Relaxed structures from a DFT study of the reaction Si-H* + Hf(NEtMe)4 → Si-Hf(NEtMe)3* + HNEtMe (ligand exchange on a hydrogen-ended surface) on Si(111), with one H on each top Si atom

They can include metastable forms and reference structures, such as a clean host or a free molecule. Learned potentials proposed many of the starting structures, and made any amorphous part.

A slab (H18Si54), relaxed in r2SCAN+rVV10 with the first 27 atoms held:
72
Lattice="11.531 0 0 -5.7655 9.9861 0 0 0 30" pbc="T T F"
H 1.922 1.11 6
H 5.765 1.11 6
H 9.609 1.11 6
H 0 4.438 6
H 3.844 4.438 6
H 7.687 4.438 6
H -1.922 7.767 6
H 1.922 7.767 6
H 5.766 7.767 6
Si 1.922 1.11 7.496
Si 5.765 1.11 7.496
Si 9.609 1.11 7.496
Si 0 4.438 7.496
Si 3.844 4.438 7.496
Si 7.687 4.438 7.496
Si -1.922 7.767 7.496
Si 1.922 7.767 7.496
Si 5.766 7.767 7.496
Si 0 0 8.28
Si 3.844 0 8.28
Si 7.687 0 8.28
Si -1.922 3.329 8.28
Si 1.922 3.329 8.28
Si 5.766 3.329 8.28
Si -3.844 6.657 8.28
Si 0 6.657 8.28
Si 3.844 6.657 8.28
Si 3.845 0 10.629
Si 7.688 0 10.63
Si -1.92 3.328 10.629
Si 1.923 3.327 10.63
Si 5.766 3.329 10.628
Si -3.842 6.658 10.629
Si 0 6.656 10.628
Si 3.844 6.657 10.63
Si -5.766 9.984 10.629
Si 0.002 2.219 11.414
Si 3.845 2.219 11.417
Si 7.689 2.219 11.416
Si -1.92 5.546 11.417
Si 1.923 5.547 11.417
Si 5.768 5.546 11.416
Si -3.843 8.877 11.417
Si 0.002 8.875 11.415
Si 3.845 8.877 11.416
Si 0.003 2.216 13.766
Si 3.846 2.22 13.77
Si 7.689 2.218 13.765
Si -1.919 5.546 13.769
Si 1.925 5.546 13.768
Si 5.766 5.548 13.767
Si -3.842 8.876 13.768
Si 0.003 8.876 13.766
Si 3.844 8.874 13.768
Si 1.925 1.109 14.531
Si 5.768 1.108 14.528
Si 9.612 1.108 14.527
Si 0.003 4.434 14.531
Si 3.847 4.438 14.531
Si 7.689 4.438 14.529
Si -1.919 7.767 14.53
Si 1.923 7.764 14.53
Si 5.768 7.766 14.53
H 1.923 1.109 16.027
H 5.77 1.107 16.024
H 9.613 1.11 16.023
H 0.005 4.435 16.026
H 3.849 4.439 16.025
H 7.688 4.436 16.025
H -1.916 7.768 16.026
H 1.919 7.763 16.026
H 5.769 7.766 16.026

A slab (C12H50HfN4Si54), relaxed in r2SCAN+rVV10 with the first 27 atoms held:
121
Lattice="11.531 0 0 -5.7655 9.9861 0 0 0 30" pbc="T T F"
H 1.922 1.11 6
H 5.765 1.11 6
H 9.609 1.11 6
H 0 4.438 6
H 3.844 4.438 6
H 7.687 4.438 6
H -1.922 7.767 6
H 1.922 7.767 6
H 5.766 7.767 6
Si 1.922 1.11 7.496
Si 5.765 1.11 7.496
Si 9.609 1.11 7.496
Si 0 4.438 7.496
Si 3.844 4.438 7.496
Si 7.687 4.438 7.496
Si -1.922 7.767 7.496
Si 1.922 7.767 7.496
Si 5.766 7.767 7.496
Si 0 0 8.28
Si 3.844 0 8.28
Si 7.687 0 8.28
Si -1.922 3.329 8.28
Si 1.922 3.329 8.28
Si 5.766 3.329 8.28
Si -3.844 6.657 8.28
Si 0 6.657 8.28
Si 3.844 6.657 8.28
Si 0.002 0 10.627
Si 3.846 0.002 10.628
Si 7.687 0.001 10.63
Si -1.923 3.329 10.631
Si 1.926 3.331 10.627
Si 5.77 3.327 10.634
Si -3.843 6.655 10.63
Si -0.004 6.659 10.63
Si 3.844 6.654 10.627
Si 0.004 2.221 11.406
Si 3.846 2.219 11.419
Si 7.691 2.217 11.431
Si -1.922 5.547 11.424
Si 5.767 5.547 11.42
Si 1.919 5.55 11.411
Si -3.839 8.876 11.408
Si 0.001 8.878 11.419
Si 3.844 8.872 11.405
Si 3.847 8.868 13.75
Si 0.009 2.221 13.752
Si 3.846 2.218 13.772
Si 7.697 2.214 13.79
Si -1.923 5.546 13.779
Si 5.767 5.548 13.773
Si 1.915 5.553 13.761
Si -3.836 8.877 13.755
Si 0 8.881 13.772
Si 1.922 1.106 14.523
Si 5.766 1.111 14.543
Si 9.635 1.095 14.512
Si 0.002 4.434 14.531
Si 3.835 4.442 14.514
Si 7.686 4.437 14.543
Si -1.92 7.768 14.535
Si 1.924 7.771 14.528
Si 5.774 7.774 14.516
H 1.898 1.092 16.018
H 5.751 1.109 16.039
H 9.703 1.051 16.001
H 0.015 4.425 16.028
H 7.667 4.449 16.037
H 3.807 4.451 16.006
H -1.928 7.776 16.032
H 1.924 7.775 16.024
H 5.785 7.81 16.009
H 9.196 3.046 17.181
H 7.857 0.924 17.297
H 3.974 6.705 17.265
H 5.62 4.871 17.527
H 3.716 1.565 17.574
H 4.159 3.251 17.748
H 6.373 6.421 17.845
H 1.731 3.063 17.888
C 5.633 5.705 18.245
C 3.753 2.395 18.301
C 9.111 3.112 18.28
H 8.483 5.186 18.262
C 4.255 6.359 18.263
C 7.843 1.087 18.384
H -1.298 4.945 18.386
H 3.499 5.647 18.603
N 7.875 2.501 18.724
H 9.964 2.529 18.671
C 2.329 2.731 18.741
C -2.269 4.561 18.703
H 6.935 0.611 18.766
H 8.71 0.553 18.803
H 4.232 7.224 18.929
H 1.827 1.864 19.174
H -1.476 9.972 19.335
N 4.667 2.068 19.378
H 2.34 3.529 19.488
N 6.082 5.209 19.534
Hf 6.31 3.206 19.835
H -2.335 4.662 19.791
C 4.338 0.825 20.047
H 7.265 6.896 19.997
C 6.477 6.267 20.441
H 3.373 0.861 20.572
H 5.645 6.931 20.713
H 5.099 0.583 20.795
H 8.835 2.146 21.26
H 6.875 5.842 21.366
N 6.927 2.866 21.751
H 4.167 2.935 21.952
H 4.778 4.595 21.994
C 8.225 2.353 22.141
C 4.72 3.658 22.557
H 8.135 1.421 22.719
H 8.771 3.07 22.773
C 6.102 3.135 22.915
H 5.996 2.217 23.518
H 4.14 3.855 23.459
H 6.609 3.864 23.57

A slab (C12H50HfN4Si54), relaxed in r2SCAN+rVV10 with the first 27 atoms held:
121
Lattice="11.531 0 0 -5.7655 9.9861 0 0 0 30" pbc="T T F"
H 1.922 1.11 6
H 5.765 1.11 6
H 9.609 1.11 6
H 0 4.438 6
H 3.844 4.438 6
H 7.687 4.438 6
H -1.922 7.767 6
H 1.922 7.767 6
H 5.766 7.767 6
Si 1.922 1.11 7.496
Si 5.765 1.11 7.496
Si 9.609 1.11 7.496
Si 0 4.438 7.496
Si 3.844 4.438 7.496
Si 7.687 4.438 7.496
Si -1.922 7.767 7.496
Si 1.922 7.767 7.496
Si 5.766 7.767 7.496
Si 0 0 8.28
Si 3.844 0 8.28
Si 7.687 0 8.28
Si -1.922 3.329 8.28
Si 1.922 3.329 8.28
Si 5.766 3.329 8.28
Si -3.844 6.657 8.28
Si 0 6.657 8.28
Si 3.844 6.657 8.28
Si 7.692 0.003 10.632
Si 11.528 0.002 10.629
Si 1.92 3.328 10.63
Si 5.768 3.328 10.631
Si 9.607 3.329 10.633
Si -0.003 6.655 10.629
Si 3.842 6.658 10.629
Si 7.685 6.654 10.63
Si -1.917 9.984 10.622
Si -0.001 2.22 11.422
Si 3.845 2.214 11.406
Si 7.688 2.22 11.432
Si -1.924 5.547 11.424
Si 1.92 5.548 11.414
Si 5.761 5.547 11.417
Si -3.842 8.879 11.397
Si 0.005 8.875 11.408
Si 3.846 8.874 11.424
Si -3.839 8.881 13.738
Si -0.001 2.22 13.776
Si 3.844 2.209 13.752
Si 7.688 2.223 13.793
Si -1.928 5.548 13.78
Si 1.917 5.547 13.764
Si 5.759 5.548 13.769
Si 0.007 8.874 13.756
Si 3.852 8.872 13.78
Si 1.924 1.105 14.523
Si 5.762 1.101 14.528
Si 9.612 1.104 14.541
Si -0.001 4.44 14.538
Si 3.835 4.423 14.509
Si 7.676 4.448 14.546
Si -1.922 7.778 14.509
Si 1.924 7.764 14.533
Si 5.789 7.769 14.524
H 1.935 1.091 16.02
H 5.741 1.077 16.024
H 9.624 1.082 16.037
H 0.02 4.446 16.034
H 3.804 4.373 16
H 7.634 4.499 16.041
H -1.94 7.816 16.002
H 1.902 7.767 16.03
H 5.867 7.783 16.015
H 7.715 2.47 17.217
H 4.188 7.101 17.231
H -2.101 4.24 17.605
H 4.514 5.425 17.613
H -0.439 7.029 17.641
H 5.267 2.969 17.667
H -2.828 6.542 17.858
H -1.441 2.639 17.953
C 4.31 6.396 18.07
C 7.956 2.797 18.245
H 2.179 6.021 18.168
C 9.353 3.378 18.273
H 5.491 8.807 18.256
C -0.826 6.752 18.625
H -2.493 8.111 18.578
C 5.633 3.139 18.691
N 6.96 3.73 18.715
C -2.326 7.027 18.712
H -0.61 5.696 18.795
C 2.992 6.316 18.837
H 7.925 1.876 18.855
N 5.459 6.78 18.87
H 5.606 2.172 19.219
H 4.897 3.787 19.189
C 5.485 8.2 19.175
H -1.916 3.711 19.281
H 2.721 7.278 19.276
H -0.277 7.333 19.367
H 3.055 5.583 19.644
Hf 6.839 5.525 19.706
H 6.384 8.452 19.746
H 4.62 8.523 19.771
N -2.958 6.564 19.938
C -2.407 7.16 21.137
H -2.392 8.26 21.07
H 7.575 2.865 21.166
H -1.378 6.835 21.339
H 4.699 6.733 21.515
N 6.178 5.24 21.619
H 8.686 4.14 21.691
C 7.878 3.478 22.018
H -3.018 6.885 21.998
C 5.106 6.009 22.223
C 6.71 4.278 22.568
H 4.278 5.362 22.552
H 8.283 2.816 22.786
H 5.915 3.588 22.897
H 5.456 6.559 23.11
H 7.036 4.812 23.477

A slab (C12H50HfN4Si54), relaxed in r2SCAN+rVV10 with the first 27 atoms held:
121
Lattice="11.531 0 0 -5.7655 9.9861 0 0 0 30" pbc="T T F"
H 1.922 1.11 6
H 5.765 1.11 6
H 9.609 1.11 6
H 0 4.438 6
H 3.844 4.438 6
H 7.687 4.438 6
H -1.922 7.767 6
H 1.922 7.767 6
H 5.766 7.767 6
Si 1.922 1.11 7.496
Si 5.765 1.11 7.496
Si 9.609 1.11 7.496
Si 0 4.438 7.496
Si 3.844 4.438 7.496
Si 7.687 4.438 7.496
Si -1.922 7.767 7.496
Si 1.922 7.767 7.496
Si 5.766 7.767 7.496
Si 0 0 8.28
Si 3.844 0 8.28
Si 7.687 0 8.28
Si -1.922 3.329 8.28
Si 1.922 3.329 8.28
Si 5.766 3.329 8.28
Si -3.844 6.657 8.28
Si 0 6.657 8.28
Si 3.844 6.657 8.28
Si 7.694 0.001 10.631
Si 11.528 0 10.631
Si -1.923 3.329 10.63
Si 1.92 3.33 10.629
Si 5.767 3.33 10.629
Si 0 6.656 10.63
Si 3.842 6.66 10.633
Si 7.685 6.655 10.63
Si -1.919 9.982 10.621
Si -0.001 2.219 11.416
Si 3.845 2.213 11.396
Si 7.688 2.22 11.422
Si -1.922 5.547 11.418
Si 1.922 5.548 11.423
Si 5.762 5.548 11.423
Si -3.842 8.877 11.405
Si 0.005 8.877 11.406
Si 3.846 8.876 11.435
Si 3.844 2.207 13.737
Si -3.84 8.878 13.75
Si -0.001 2.22 13.767
Si 7.687 2.224 13.776
Si -1.924 5.547 13.771
Si 1.92 5.547 13.778
Si 5.759 5.549 13.777
Si 0.007 8.879 13.752
Si 3.851 8.876 13.796
Si 1.925 1.109 14.515
Si 5.763 1.108 14.523
Si 9.61 1.116 14.542
Si -0.003 4.436 14.536
Si 3.839 4.413 14.512
Si 7.682 4.446 14.536
Si -1.915 7.773 14.507
Si 1.917 7.768 14.54
Si 5.786 7.769 14.54
H 1.937 1.119 16.01
H 5.745 1.107 16.02
H 9.613 1.14 16.039
H 3.823 4.323 16.001
H -0.004 4.43 16.033
H 7.669 4.468 16.031
H -1.907 7.79 15.999
H 1.87 7.781 16.035
H 5.867 7.775 16.033
H 3.996 6.752 16.817
H -3.887 8.618 17.461
H 4.328 8.991 17.503
H 4.819 5.443 17.638
H 9.11 4.188 17.774
C 4.234 6.35 17.818
H -1.756 6.607 17.81
H 2.365 5.256 17.909
H -2.339 9.286 17.993
H 6.664 3.586 18.087
H 1.926 0.215 18.228
C -3.403 9.194 18.259
H -0.465 5.557 18.409
C 2.926 5.976 18.512
N 5.056 7.299 18.541
C 4.503 8.641 18.533
C -1.472 5.925 18.614
C -2.451 4.771 18.71
H 2.286 6.848 18.66
N 7.727 5.204 18.981
H 5.195 9.344 19.006
C 6.812 4.08 19.06
H 3.545 8.717 19.067
H 5.818 4.399 19.411
H -2.123 4.073 19.501
H 3.123 5.529 19.49
H -1.446 6.501 19.542
N -3.582 8.539 19.54
Hf 6.765 6.893 19.604
H 7.162 3.315 19.771
H 2.163 1.271 20.21
H -1.871 9.421 20.371
C -2.924 9.228 20.636
C 2.172 0.555 21.034
H 4.577 7.917 21.234
H 1.138 0.373 21.338
H -2.914 8.563 21.505
H 8.063 4.568 21.575
N 6.282 6.723 21.582
H -2.585 6.079 21.807
H 2.699 1.02 21.87
C 5.085 7.4 22.053
C 8.251 5.379 22.28
H 4.363 6.695 22.491
C 6.963 6.073 22.684
H 5.323 8.146 22.826
H -2.786 4.961 23.158
H 6.291 5.341 23.165
H 7.187 6.823 23.461

A slab (C12H50HfN4Si54), relaxed in r2SCAN+rVV10 with the first 27 atoms held:
121
Lattice="11.531 0 0 -5.7655 9.9861 0 0 0 30" pbc="T T F"
H 1.922 1.11 6
H 5.766 1.11 6
H 9.609 1.11 6
H 0 4.438 6
H 3.844 4.438 6
H 7.687 4.438 6
H -1.922 7.767 6
H 1.922 7.767 6
H 5.766 7.767 6
Si 1.922 1.11 7.496
Si 5.766 1.11 7.496
Si 9.609 1.11 7.496
Si 0 4.438 7.496
Si 3.844 4.438 7.496
Si 7.687 4.438 7.496
Si -1.922 7.767 7.496
Si 1.922 7.767 7.496
Si 5.766 7.767 7.496
Si 0 0 8.28
Si 3.844 0 8.28
Si 7.687 0 8.28
Si -1.922 3.329 8.28
Si 1.922 3.329 8.28
Si 5.766 3.329 8.28
Si -3.844 6.658 8.28
Si 0 6.658 8.28
Si 3.844 6.658 8.28
Si 0.001 0.003 10.628
Si 3.844 0.002 10.629
Si 7.689 0.003 10.628
Si 1.922 3.326 10.632
Si 5.764 3.332 10.632
Si 9.608 3.327 10.631
Si 0.004 6.653 10.622
Si 3.85 6.655 10.63
Si 7.685 6.657 10.631
Si 0 2.219 11.424
Si 3.845 2.219 11.424
Si 7.683 2.222 11.42
Si -1.919 5.549 11.406
Si 1.926 5.547 11.411
Si 5.769 5.547 11.436
Si -3.844 8.878 11.413
Si 0.003 8.871 11.398
Si 3.846 8.876 11.408
Si 0.004 8.866 13.74
Si -0.004 2.219 13.78
Si 3.844 2.216 13.781
Si 7.68 2.224 13.774
Si 1.929 5.547 13.76
Si 5.775 5.546 13.798
Si -1.916 5.551 13.752
Si -3.844 8.88 13.763
Si 3.847 8.877 13.755
Si 1.921 1.108 14.539
Si 5.766 1.086 14.517
Si 9.597 1.107 14.521
Si 0.004 4.445 14.519
Si 3.842 4.438 14.542
Si 7.711 4.442 14.546
Si -1.919 7.77 14.511
Si 1.928 7.768 14.516
Si 5.767 7.775 14.535
H 5.762 1.001 16.006
H 1.924 1.098 16.036
H 9.563 1.092 16.014
H 3.8 4.446 16.038
H 0.007 4.462 16.012
H 7.794 4.456 16.04
H -1.917 7.784 16.006
H 1.936 7.783 16.012
H 5.763 7.805 16.031
H 6.008 3.28 16.827
H 6.018 5.602 17.326
H 0.112 6.793 17.329
H -0.458 1.873 17.419
H -1.906 5.443 17.689
H 4.396 1.781 17.935
H 6.848 2.142 17.865
C 6.179 3.011 17.885
H -0.375 3.525 17.999
H 9.25 0.435 18.21
H -2.185 7.086 18.242
C -0.498 2.49 18.332
C -0.127 6.462 18.342
C 6.179 5.375 18.392
C 4.843 2.602 18.503
H 4.13 3.429 18.5
C -1.618 6.167 18.471
N 6.853 4.103 18.561
H 0.468 5.572 18.562
H 1.623 2.238 18.674
H 6.78 6.184 18.816
H 5.194 5.408 18.879
N 9.727 2.363 18.956
H 0.181 7.253 19.028
C 9.315 0.988 19.16
C 0.686 2.124 19.225
H 4.978 2.273 19.536
H 8.323 0.949 19.627
H 0.631 1.09 19.568
Hf 8.541 3.861 19.692
H 9.992 0.426 19.819
N -2.026 5.643 19.765
H 0.723 2.774 20.102
H -2.285 7.547 20.642
C -1.827 6.569 20.858
H -0.766 6.749 21.075
H 5.898 4.102 21.155
H 10.267 2.076 21.595
N 7.862 3.479 21.585
H -2.289 6.176 21.765
C 6.483 3.703 21.984
H -0.979 3.76 22.053
H 5.999 2.772 22.319
C -1.419 2.813 22.385
C 8.638 2.981 22.706
H 6.421 4.415 22.82
H 8.228 2.018 23.055
H -0.869 2.484 23.268
H 8.531 3.675 23.556

A slab (C9H41HfN3Si54), relaxed in r2SCAN+rVV10 with the first 27 atoms held:
108
Lattice="11.531 0 0 -5.7655 9.9861 0 0 0 30" pbc="T T F"
H 1.922 1.11 6
H 5.765 1.11 6
H 9.609 1.11 6
H 0 4.438 6
H 3.844 4.438 6
H 7.687 4.438 6
H -1.922 7.767 6
H 1.922 7.767 6
H 5.766 7.767 6
Si 1.922 1.11 7.496
Si 5.765 1.11 7.496
Si 9.609 1.11 7.496
Si 0 4.438 7.496
Si 3.844 4.438 7.496
Si 7.687 4.438 7.496
Si -1.922 7.767 7.496
Si 1.922 7.767 7.496
Si 5.766 7.767 7.496
Si 0 0 8.28
Si 3.844 0 8.28
Si 7.687 0 8.28
Si -1.922 3.329 8.28
Si 1.922 3.329 8.28
Si 5.766 3.329 8.28
Si -3.844 6.657 8.28
Si 0 6.657 8.28
Si 3.844 6.657 8.28
Si -0.001 0 10.624
Si 7.687 0.012 10.631
Si 1.924 3.329 10.624
Si 5.772 3.333 10.634
Si 9.602 3.33 10.633
Si -0.01 6.65 10.631
Si 7.69 6.65 10.633
Si 3.856 6.651 10.631
Si -1.921 9.984 10.624
Si 0.001 2.22 11.402
Si 3.847 2.217 11.402
Si 7.686 2.227 11.448
Si -1.927 5.54 11.448
Si 5.776 5.544 11.448
Si 1.923 5.552 11.398
Si -3.845 8.875 11.401
Si 0.005 8.873 11.397
Si 3.84 8.873 11.397
Si 0.005 2.218 13.748
Si 3.844 2.214 13.748
Si 1.928 5.547 13.742
Si -3.845 8.878 13.747
Si 0.001 8.87 13.741
Si 3.842 8.878 13.741
Si 7.685 2.275 13.815
Si -1.969 5.514 13.814
Si 5.82 5.52 13.815
Si 1.924 1.108 14.516
Si 5.767 1.102 14.503
Si 9.61 1.112 14.494
Si 0.007 4.439 14.502
Si 3.85 4.435 14.494
Si -1.924 7.762 14.493
Si 1.924 7.765 14.508
Si 5.763 7.769 14.502
Si 7.69 4.436 14.783
H 1.924 1.107 16.016
H 5.702 1.057 16
H 9.68 1.081 15.983
H 0.076 4.403 15.999
H 3.791 4.389 15.984
H -1.933 7.835 15.983
H 1.925 7.766 16.009
H 5.757 7.849 15.998
H 7.003 1.808 17.544
H -1.207 5.172 17.544
H 5.755 6.356 17.542
H 8.465 0.845 17.602
H 4.198 2.281 17.59
H -0.223 2.484 17.587
Hf 7.694 4.439 17.611
H 4.193 5.568 17.599
H -1.114 6.919 17.61
H -3.979 8.54 17.586
C 7.903 1.613 18.145
C 5.138 5.673 18.142
C -1.496 6.044 18.148
H 10.72 0.933 18.187
H 3.144 3.563 18.188
H -2.341 8.822 18.178
N 8.661 2.838 18.34
N 5.822 4.404 18.335
N -2.937 6.081 18.338
C -0.536 1.947 18.485
C 3.888 2.822 18.486
C -3.353 8.545 18.481
H 7.573 1.186 19.103
H -0.965 5.971 19.108
H 4.932 6.17 19.101
H 0.321 1.875 19.159
H 3.401 2.115 19.163
C 9.842 2.671 19.172
C 5.091 3.465 19.17
C -3.388 7.184 19.17
H -3.723 9.321 19.155
H 5.781 2.682 19.494
H -1.352 3.66 19.493
H 7.122 6.973 19.497
H 9.562 2.126 20.087
H 4.758 3.983 20.082
H -2.771 7.22 20.081

A slab (C9H41HfN3Si54), relaxed in r2SCAN+rVV10 with the first 27 atoms held:
108
Lattice="11.531 0 0 -5.7655 9.9861 0 0 0 30" pbc="T T F"
H 1.922 1.11 6
H 5.765 1.11 6
H 9.609 1.11 6
H 0 4.438 6
H 3.844 4.438 6
H 7.687 4.438 6
H -1.922 7.767 6
H 1.922 7.767 6
H 5.766 7.767 6
Si 1.922 1.11 7.496
Si 5.765 1.11 7.496
Si 9.609 1.11 7.496
Si 0 4.438 7.496
Si 3.844 4.438 7.496
Si 7.687 4.438 7.496
Si -1.922 7.767 7.496
Si 1.922 7.767 7.496
Si 5.766 7.767 7.496
Si 0 0 8.28
Si 3.844 0 8.28
Si 7.687 0 8.28
Si -1.922 3.329 8.28
Si 1.922 3.329 8.28
Si 5.766 3.329 8.28
Si -3.844 6.657 8.28
Si 0 6.657 8.28
Si 3.844 6.657 8.28
Si 3.846 0 10.623
Si 7.687 0.011 10.63
Si 11.528 0.001 10.623
Si 1.923 3.33 10.625
Si 5.771 3.335 10.634
Si 9.602 3.332 10.634
Si 7.689 6.649 10.634
Si -0.01 6.65 10.632
Si 3.856 6.65 10.632
Si 0 2.221 11.402
Si 3.846 2.219 11.403
Si 7.685 2.228 11.444
Si 1.924 5.552 11.401
Si -3.845 8.877 11.393
Si 0.005 8.873 11.399
Si 3.84 8.873 11.397
Si -1.927 5.542 11.451
Si 5.777 5.546 11.454
Si 0.002 2.22 13.749
Si 3.844 2.216 13.749
Si 1.927 5.547 13.746
Si -3.846 8.884 13.735
Si -0.002 8.871 13.744
Si 3.841 8.877 13.741
Si 7.682 2.273 13.807
Si -1.97 5.517 13.819
Si 5.82 5.522 13.825
Si 1.922 1.109 14.513
Si 5.766 1.103 14.503
Si 9.606 1.111 14.49
Si 0.005 4.439 14.507
Si 3.85 4.435 14.504
Si -1.931 7.768 14.493
Si 1.923 7.766 14.51
Si 5.768 7.776 14.502
Si 7.691 4.428 14.783
H 1.923 1.1 16.013
H 5.707 1.063 16
H 9.663 1.08 15.979
H 0.075 4.398 16.003
H 3.786 4.384 15.994
H 1.924 7.768 16.011
H -1.952 7.862 15.983
H 5.782 7.878 15.998
H -0.968 6.637 17.328
H 5.752 6.311 17.387
H -0.211 2.357 17.532
H 8.41 0.858 17.577
H 6.992 1.884 17.556
Hf 7.767 4.446 17.6
H 4.303 2.274 17.708
H -1.19 4.953 17.735
H 4.207 5.547 17.664
H -2.744 8.252 18.046
H 10.686 0.825 18.134
C 7.892 1.641 18.141
C 5.199 5.692 18.105
C -1.402 5.975 18.091
N -2.851 6.151 18.145
N 8.709 2.829 18.34
H 3.228 3.552 18.277
N 5.898 4.439 18.335
C -0.527 1.826 18.432
H -4.329 7.6 18.47
C 3.994 2.839 18.59
C -3.257 7.461 18.608
H 5.086 6.273 19.032
H 7.555 1.215 19.097
H 0.339 1.719 19.09
C 9.894 2.59 19.147
C 5.193 3.534 19.229
H 3.535 2.147 19.3
H 0.362 5.888 19.331
C -0.68 6.205 19.414
H -1.246 3.553 19.481
H 5.898 2.779 19.584
H -0.682 7.263 19.682
H -3.035 7.61 19.672
H 9.602 2.043 20.056
H 4.864 4.093 20.119
H -1.151 5.648 20.227

A slab (C9H41HfN3Si54), relaxed in r2SCAN+rVV10 with the first 27 atoms held:
108
Lattice="11.531 0 0 -5.7655 9.9861 0 0 0 30" pbc="T T F"
H 1.922 1.11 6
H 5.765 1.11 6
H 9.609 1.11 6
H 0 4.438 6
H 3.844 4.438 6
H 7.687 4.438 6
H -1.922 7.767 6
H 1.922 7.767 6
H 5.766 7.767 6
Si 1.922 1.11 7.496
Si 5.765 1.11 7.496
Si 9.609 1.11 7.496
Si 0 4.438 7.496
Si 3.844 4.438 7.496
Si 7.687 4.438 7.496
Si -1.922 7.767 7.496
Si 1.922 7.767 7.496
Si 5.766 7.767 7.496
Si 0 0 8.28
Si 3.844 0 8.28
Si 7.687 0 8.28
Si -1.922 3.329 8.28
Si 1.922 3.329 8.28
Si 5.766 3.329 8.28
Si -3.844 6.657 8.28
Si 0 6.657 8.28
Si 3.844 6.657 8.28
Si 7.686 0.01 10.632
Si 1.923 3.33 10.623
Si 5.772 3.334 10.634
Si 9.601 3.332 10.635
Si -3.839 6.648 10.634
Si -0.011 6.649 10.632
Si 3.856 6.652 10.631
Si -1.92 9.985 10.623
Si 5.763 9.985 10.622
Si 0 2.219 11.395
Si 3.846 2.219 11.4
Si 7.685 2.225 11.449
Si 5.776 5.546 11.449
Si 1.924 5.553 11.397
Si -3.845 8.875 11.394
Si 0.004 8.871 11.4
Si 3.84 8.874 11.402
Si -1.926 5.54 11.458
Si 0.005 2.216 13.738
Si 3.843 2.217 13.746
Si 1.929 5.548 13.741
Si -3.846 8.881 13.736
Si -0.004 8.869 13.745
Si 3.842 8.88 13.749
Si 7.683 2.272 13.815
Si -1.967 5.514 13.83
Si 5.818 5.525 13.816
Si 1.922 1.108 14.508
Si 5.762 1.102 14.502
Si 9.612 1.116 14.5
Si 0.014 4.431 14.502
Si 3.851 4.437 14.497
Si -1.932 7.768 14.501
Si 1.922 7.765 14.511
Si 5.767 7.774 14.504
Si 7.683 4.432 14.777
H 1.917 1.103 16.008
H 5.687 1.059 15.997
H 9.693 1.093 15.991
H 0.112 4.362 15.995
H 3.792 4.394 15.988
H 1.92 7.761 16.012
H -1.961 7.871 15.991
H 5.784 7.864 16.001
H -0.997 6.634 17.354
H 8.17 0.8 17.463
H -1.266 4.917 17.454
H 5.836 6.311 17.457
H 6.827 1.922 17.621
Hf 7.732 4.396 17.584
H 4.254 5.591 17.627
H 4.207 2.291 17.668
C -1.416 5.858 18.01
H 10.379 1.485 18.107
C 7.772 1.611 18.087
C 5.227 5.685 18.124
N 8.703 2.73 18.161
H 3.181 3.62 18.203
N -2.85 6.063 18.175
H -2.731 8.163 18.199
N 5.871 4.401 18.346
C 3.901 2.873 18.54
H -0.821 3.164 18.492
C 10.006 2.349 18.676
H -4.271 7.489 18.748
C -3.192 7.34 18.761
H 7.52 1.198 19.072
H 0.422 5.532 19.094
H 5.085 6.237 19.064
H 3.388 2.206 19.237
C 5.112 3.514 19.212
C -0.616 5.799 19.306
H 5.778 2.728 19.576
H -0.61 6.767 19.81
H -2.857 7.42 19.803
H -1.033 5.059 19.991
H 4.783 4.076 20.099
C 10.006 2.011 20.164
H 9.387 1.139 20.381
H -0.51 1.788 20.501
H 9.625 2.851 20.749
